Relaxed structures: P4/mmm PdHg(101) on Pnnm RuSb2(010)

4 cells of PdHg(101) on 3 of RuSb2(010), with [010] along [100]; the film is strained by −1.1% and −1.7% in the plane and +1.6% along its normal. The learned potential PET-MAD placed the film on the substrate, for up to three pairs of terminations. DFT then relaxed up to 6 Å on each side of the interface, with the rest of the substrate held and the rest of the film rigid, and the same atoms of each slab alone.

The interface (20 Hg, 20 Pd, 21 Ru and 42 Sb atoms), relaxed in r2SCAN+rVV10:
103
Lattice="0 5.9599 0 -9.6037 0 0 0 0 48" pbc="T T F"
Sb -8.004 4.1 7.034
Sb -4.803 4.1 7.034
Sb -1.602 4.1 7.034
Ru -9.602 5.875 8.172
Ru -6.401 5.875 8.172
Ru -3.2 5.875 8.172
Sb -8 1.877 8.949
Sb -4.799 1.877 8.949
Sb -1.598 1.877 8.949
Sb -6.404 4.862 10.476
Sb -3.203 4.862 10.476
Sb -0.002 4.862 10.476
Ru -8.006 2.97 11.391
Ru -4.805 2.97 11.391
Ru -1.604 2.97 11.391
Sb -6.403 1.085 12.343
Sb -3.201 1.085 12.343
Sb 0 1.085 12.343
Sb -8.003 4.065 13.795
Sb -4.802 4.065 13.795
Sb -1.601 4.065 13.795
Ru -6.403 0 14.743
Ru -3.201 0 14.743
Ru 0 0 14.743
Sb -8.003 1.895 15.691
Sb -4.802 1.895 15.691
Sb -1.601 1.895 15.691
Sb -6.403 4.875 17.143
Sb -3.201 4.875 17.143
Sb 0 4.875 17.143
Ru -8.003 2.98 18.091
Ru -4.802 2.98 18.091
Ru -1.601 2.98 18.091
Sb -6.403 1.085 19.039
Sb -3.201 1.085 19.039
Sb 0 1.085 19.039
Sb -8.003 4.065 20.492
Sb -4.802 4.065 20.492
Sb -1.601 4.065 20.492
Ru -6.403 0 21.439
Ru -3.201 0 21.439
Ru 0 0 21.439
Sb -8.003 1.895 22.387
Sb -4.802 1.895 22.387
Sb -1.601 1.895 22.387
Sb -6.403 4.875 23.84
Sb -3.201 4.875 23.84
Sb 0 4.875 23.84
Ru -8.005 2.992 24.783
Ru -4.799 2.991 24.807
Ru -1.603 2.992 24.8
Sb -6.395 1.097 25.72
Sb -3.202 1.101 25.737
Sb -0.011 1.096 25.718
Sb -8.003 4.196 27.088
Sb -4.793 4.136 27.191
Sb -1.612 4.135 27.18
Ru -6.395 0.044 28.086
Ru -0.018 0.042 28.088
Ru -3.196 0.076 28.107
Sb -8.004 1.964 28.778
Sb -4.864 1.933 29.03
Sb -1.544 1.942 29.015
Hg -8.038 5.024 30.558
Hg -3.225 4.98 30.768
Pd -5.628 0.456 31.167
Pd -0.875 0.451 31.178
Pd -5.601 3.515 31.154
Pd -0.864 3.519 31.169
Hg -3.197 2.041 31.543
Hg -7.988 2.084 31.496
Hg -5.181 5 33.545
Hg -0.344 4.997 33.529
Hg -0.406 2.019 33.643
Pd -7.589 0.52 33.699
Pd -2.787 0.49 33.733
Hg -5.218 2.021 33.654
Pd -7.584 3.549 33.739
Pd -2.784 3.573 33.751
Pd -9.543 0.546 36.049
Pd -4.741 0.546 36.049
Hg -7.142 2.036 36.049
Hg -2.34 2.036 36.049
Pd -9.543 3.526 36.049
Pd -4.741 3.526 36.049
Hg -7.142 5.016 36.049
Hg -2.34 5.016 36.049
Pd -6.671 0.545 38.43
Pd -1.869 0.545 38.43
Hg -9.098 2.035 38.413
Hg -4.296 2.035 38.413
Pd -6.671 3.525 38.43
Pd -1.869 3.525 38.43
Hg -9.098 5.015 38.413
Hg -4.296 5.015 38.413
Pd -8.636 0.544 40.707
Pd -3.834 0.544 40.707
Pd -8.636 3.524 40.707
Pd -3.834 3.524 40.707
Hg -6.257 2.033 40.998
Hg -1.455 2.033 40.998
Hg -6.257 5.013 40.998
Hg -1.455 5.013 40.998

The strained slab of P4/mmm PdHg(101) alone (20 Hg and 20 Pd atoms), relaxed in r2SCAN+rVV10:
40
Lattice="0 5.9599 0 -9.6037 0 0 0 0 23.04" pbc="T T F"
Hg -8.078 2.055 6.584
Hg -3.277 2.056 6.584
Hg -8.079 5.035 6.585
Hg -3.277 5.036 6.584
Pd -5.696 0.566 6.89
Pd -0.894 0.566 6.89
Pd -5.696 3.545 6.889
Pd -0.894 3.545 6.89
Pd -7.609 0.565 9.132
Pd -2.808 0.565 9.132
Pd -7.609 3.545 9.132
Pd -2.807 3.545 9.132
Hg -5.186 2.055 9.158
Hg -0.385 2.055 9.159
Hg -5.187 5.035 9.158
Hg -0.385 5.035 9.159
Pd -9.584 0.565 11.517
Pd -4.782 0.565 11.517
Hg -7.183 2.055 11.517
Hg -2.381 2.055 11.517
Pd -9.584 3.545 11.517
Pd -4.782 3.545 11.517
Hg -7.183 5.035 11.517
Hg -2.381 5.035 11.517
Pd -6.712 0.565 13.898
Pd -1.91 0.565 13.898
Hg -9.139 2.054 13.881
Hg -4.337 2.054 13.881
Pd -6.712 3.545 13.898
Pd -1.91 3.545 13.898
Hg -9.139 5.034 13.881
Hg -4.337 5.034 13.881
Pd -8.677 0.564 16.175
Pd -3.875 0.564 16.175
Pd -8.677 3.543 16.175
Pd -3.875 3.543 16.175
Hg -6.297 2.052 16.466
Hg -1.496 2.052 16.466
Hg -6.297 5.032 16.466
Hg -1.496 5.032 16.466
